Relaxed structures: Fddd TiGe2(111) on Pnnm FeP2(010)

4 cells of TiGe2(111) on 7 of FeP2(010), with [10-1] along [100]; the film is strained by −1.4% and −2.4% in the plane and +1.5% along its normal. The learned potential PET-MAD placed the film on the substrate, for up to three pairs of terminations. DFT then relaxed up to 6 Å on each side of the interface, with the rest of the substrate held and the rest of the film rigid, and the same atoms of each slab alone.

The interface (56 Fe, 48 Ge, 112 P and 24 Ti atoms), relaxed in r2SCAN+rVV10:
240
Lattice="0 4.9182 0 -18.9753 0 0 0 0 48" pbc="T T F"
P -16.263 4.105 7.276
P -13.552 4.105 7.276
P -10.842 4.105 7.276
P -8.131 4.105 7.276
P -5.42 4.105 7.276
P -2.709 4.105 7.276
P 0.001 4.105 7.276
Fe -17.621 2.541 8.111
Fe -14.91 2.541 8.111
Fe -12.199 2.541 8.111
Fe -9.489 2.541 8.111
Fe -6.778 2.541 8.111
Fe -4.067 2.541 8.111
Fe -1.356 2.541 8.111
P -16.264 0.899 8.722
P -13.553 0.899 8.722
P -10.842 0.899 8.722
P -8.132 0.899 8.722
P -5.421 0.899 8.722
P -2.71 0.899 8.722
P 0.001 0.899 8.722
P -17.62 3.309 10.094
P -14.909 3.309 10.094
P -12.199 3.309 10.094
P -9.488 3.309 10.094
P -6.777 3.309 10.094
P -4.066 3.309 10.094
P -1.356 3.309 10.094
Fe -16.264 0.005 10.809
Fe -13.553 0.005 10.809
Fe -10.842 0.005 10.809
Fe -8.132 0.005 10.809
Fe -5.421 0.005 10.809
Fe -2.71 0.005 10.809
Fe 0.001 0.005 10.809
P -17.619 1.607 11.538
P -14.908 1.607 11.538
P -12.197 1.607 11.538
P -9.487 1.607 11.538
P -6.776 1.607 11.538
P -4.065 1.607 11.538
P -1.354 1.607 11.538
P -16.265 4.078 12.864
P -13.554 4.078 12.864
P -10.843 4.078 12.864
P -8.132 4.078 12.864
P -5.421 4.078 12.864
P -2.711 4.078 12.864
P 0 4.078 12.864
Fe -17.62 2.459 13.599
Fe -14.909 2.459 13.599
Fe -12.198 2.459 13.599
Fe -9.488 2.459 13.599
Fe -6.777 2.459 13.599
Fe -4.066 2.459 13.599
Fe -1.355 2.459 13.599
P -16.265 0.84 14.334
P -13.554 0.84 14.334
P -10.843 0.84 14.334
P -8.132 0.84 14.334
P -5.421 0.84 14.334
P -2.711 0.84 14.334
P 0 0.84 14.334
P -17.62 3.299 15.675
P -14.909 3.299 15.675
P -12.198 3.299 15.675
P -9.488 3.299 15.675
P -6.777 3.299 15.675
P -4.066 3.299 15.675
P -1.355 3.299 15.675
Fe -16.265 0 16.41
Fe -13.554 0 16.41
Fe -10.843 0 16.41
Fe -8.132 0 16.41
Fe -5.421 0 16.41
Fe -2.711 0 16.41
Fe 0 0 16.41
P -17.62 1.619 17.144
P -14.909 1.619 17.144
P -12.198 1.619 17.144
P -9.488 1.619 17.144
P -6.777 1.619 17.144
P -4.066 1.619 17.144
P -1.355 1.619 17.144
P -16.265 4.078 18.486
P -13.554 4.078 18.486
P -10.843 4.078 18.486
P -8.132 4.078 18.486
P -5.421 4.078 18.486
P -2.711 4.078 18.486
P 0 4.078 18.486
Fe -17.62 2.459 19.22
Fe -14.909 2.459 19.22
Fe -12.198 2.459 19.22
Fe -9.488 2.459 19.22
Fe -6.777 2.459 19.22
Fe -4.066 2.459 19.22
Fe -1.355 2.459 19.22
P -16.265 0.84 19.955
P -13.554 0.84 19.955
P -10.843 0.84 19.955
P -8.132 0.84 19.955
P -5.421 0.84 19.955
P -2.711 0.84 19.955
P 0 0.84 19.955
P -17.62 3.299 21.296
P -14.909 3.299 21.296
P -12.198 3.299 21.296
P -9.488 3.299 21.296
P -6.777 3.299 21.296
P -4.066 3.299 21.296
P -1.355 3.299 21.296
Fe -16.265 0 22.031
Fe -13.554 0 22.031
Fe -10.843 0 22.031
Fe -8.132 0 22.031
Fe -5.421 0 22.031
Fe -2.711 0 22.031
Fe 0 0 22.031
P -17.62 1.619 22.765
P -14.909 1.619 22.765
P -12.198 1.619 22.765
P -9.488 1.619 22.765
P -6.777 1.619 22.765
P -4.066 1.619 22.765
P -1.355 1.619 22.765
P -16.27 4.083 24.094
P -13.549 4.066 24.078
P -10.846 4.066 24.094
P -8.121 4.077 24.105
P -5.422 4.08 24.11
P -2.711 4.082 24.129
P -0.007 4.077 24.101
Fe -12.197 2.449 24.846
Fe -17.611 2.471 24.842
Fe -14.911 2.469 24.797
Fe -9.487 2.466 24.814
Fe -6.786 2.465 24.853
Fe -4.069 2.466 24.863
Fe -1.356 2.463 24.864
P -13.56 0.836 25.538
P -10.843 0.836 25.565
P -16.255 0.857 25.57
P -8.124 0.852 25.584
P -5.43 0.857 25.58
P -2.712 0.851 25.613
P 0.001 0.855 25.557
P -14.914 3.341 26.794
P -9.476 3.349 26.821
P -12.213 3.304 26.922
P -17.59 3.364 26.908
P -6.785 3.326 26.955
P -4.074 3.33 26.954
P -1.358 3.312 26.978
Fe -18.926 0.048 27.599
Fe -13.58 0.002 27.581
Fe -5.448 0.041 27.621
Fe -16.192 0.067 27.65
Fe -8.167 0.06 27.643
Fe -10.843 4.907 27.622
Fe -2.716 0.025 27.68
P -9.538 1.648 28.202
P -12.241 1.55 28.313
P -17.582 1.646 28.327
P -14.87 1.721 28.267
P -4.084 1.626 28.402
P -1.374 1.596 28.437
P -6.801 1.682 28.497
Ge -14.652 3.894 29.55
Ge -9.867 3.369 29.78
Ge -18.926 4.319 29.757
Ge -5.243 4.412 29.841
Ge -2.489 3.773 30.052
Ge -7.948 0.234 30.604
Ti -2.849 1.334 30.609
Ge -12.428 1.644 30.634
Ge -17.296 2.492 30.592
Ti -16.661 0.044 31.031
Ti -7.33 2.663 30.995
Ti -12.035 4.067 31.106
Ge -0.175 1.328 31.983
Ti -10.143 1.541 32.037
Ti -14.927 2.716 31.994
Ti -0.677 3.792 32.044
Ti -5.537 0.248 32.138
Ge -4.818 2.683 32.062
Ge -14.237 0.283 32.158
Ge -9.537 4.002 32.336
Ge -2.993 0.11 33.016
Ge -17.205 3.827 33.241
Ge -7.687 1.43 33.279
Ge -12.421 2.72 33.278
Ge -11.77 0.271 33.623
Ge -16.501 1.391 33.611
Ge -2.31 2.616 33.62
Ge -7.021 3.858 33.654
Ge -0.433 0.212 34.5
Ge -5.127 1.461 34.521
Ge -14.649 3.929 34.53
Ge -9.91 2.709 34.59
Ti -13.996 1.457 34.912
Ti -18.765 2.655 34.922
Ti -4.513 3.898 34.894
Ti -9.258 0.244 34.957
Ti -16.915 0.214 35.873
Ti -2.684 1.443 35.873
Ti -7.427 2.673 35.873
Ti -12.171 3.902 35.873
Ge -6.772 0.221 36.177
Ge -11.516 1.451 36.177
Ge -16.26 2.68 36.177
Ge -2.029 3.91 36.177
Ge -14.428 0.207 37.187
Ge -0.197 1.436 37.187
Ge -4.941 2.666 37.187
Ge -9.684 3.895 37.187
Ge -4.225 0.223 37.575
Ge -8.969 1.452 37.575
Ge -13.713 2.682 37.575
Ge -18.457 3.911 37.575
Ge -11.899 0.178 38.379
Ge -16.642 1.407 38.379
Ge -2.411 2.637 38.379
Ge -7.155 3.866 38.379
Ti -1.733 0.188 38.898
Ti -6.477 1.417 38.898
Ti -11.221 2.647 38.898
Ti -15.965 3.876 38.898
Ti -9.363 0.119 39.741
Ti -14.107 1.349 39.741
Ti -18.851 2.579 39.741
Ti -4.619 3.808 39.741
Ge -18.325 0.079 40.224
Ge -4.094 1.308 40.224
Ge -8.838 2.538 40.224
Ge -13.581 3.768 40.224
Ge -11.706 0.537 40.856
Ge -16.45 1.766 40.856
Ge -2.218 2.996 40.856
Ge -6.962 4.225 40.856

The strained slab of Fddd TiGe2(111) alone (48 Ge and 24 Ti atoms), relaxed in r2SCAN+rVV10:
72
Lattice="0 4.9182 0 -18.9753 0 0 0 0 24" pbc="T T F"
Ge -14.504 0.074 6.515
Ge -0.272 1.303 6.514
Ge -5.016 2.533 6.515
Ge -9.76 3.762 6.515
Ge -7.876 0.498 7.138
Ge -12.62 1.728 7.138
Ge -17.364 2.957 7.138
Ge -3.133 4.187 7.138
Ti -16.846 0.445 7.657
Ti -2.615 1.674 7.657
Ti -7.358 2.904 7.657
Ti -12.102 4.134 7.657
Ti -5.491 0.35 8.497
Ti -10.234 1.579 8.497
Ti -14.978 2.809 8.497
Ti -0.747 4.038 8.497
Ge -14.312 0.371 8.983
Ge -0.081 1.6 8.983
Ge -4.825 2.83 8.983
Ge -9.569 4.059 8.983
Ge -2.995 0.296 9.8
Ge -7.739 1.526 9.8
Ge -12.483 2.756 9.8
Ge -17.227 3.985 9.8
Ge -11.797 0.326 10.205
Ge -16.54 1.556 10.205
Ge -2.309 2.785 10.205
Ge -7.053 4.015 10.205
Ge -0.446 0.315 11.193
Ge -5.19 1.545 11.193
Ge -9.934 2.774 11.193
Ge -14.678 4.004 11.193
Ti -9.278 0.323 11.523
Ti -14.022 1.553 11.523
Ti -18.766 2.782 11.523
Ti -4.535 4.012 11.523
Ti -16.947 0.333 12.486
Ti -2.715 1.562 12.486
Ti -7.459 2.792 12.486
Ti -12.203 4.021 12.486
Ge -6.804 0.34 12.79
Ge -11.548 1.57 12.79
Ge -16.292 2.799 12.79
Ge -2.06 4.029 12.79
Ge -14.46 0.326 13.8
Ge -0.229 1.555 13.8
Ge -4.972 2.785 13.8
Ge -9.716 4.014 13.8
Ge -4.257 0.342 14.187
Ge -9.001 1.571 14.187
Ge -13.745 2.801 14.187
Ge -18.488 4.03 14.187
Ge -11.93 0.297 14.992
Ge -16.674 1.526 14.992
Ge -2.443 2.756 14.992
Ge -7.186 3.985 14.992
Ti -1.765 0.307 15.511
Ti -6.509 1.536 15.511
Ti -11.253 2.766 15.511
Ti -15.996 3.995 15.511
Ti -9.395 0.238 16.354
Ti -14.139 1.468 16.354
Ti -18.882 2.697 16.354
Ti -4.651 3.927 16.354
Ge -18.357 0.198 16.837
Ge -4.126 1.427 16.837
Ge -8.869 2.657 16.837
Ge -13.613 3.886 16.837
Ge -11.738 0.655 17.468
Ge -16.482 1.885 17.468
Ge -2.25 3.115 17.468
Ge -6.994 4.344 17.468
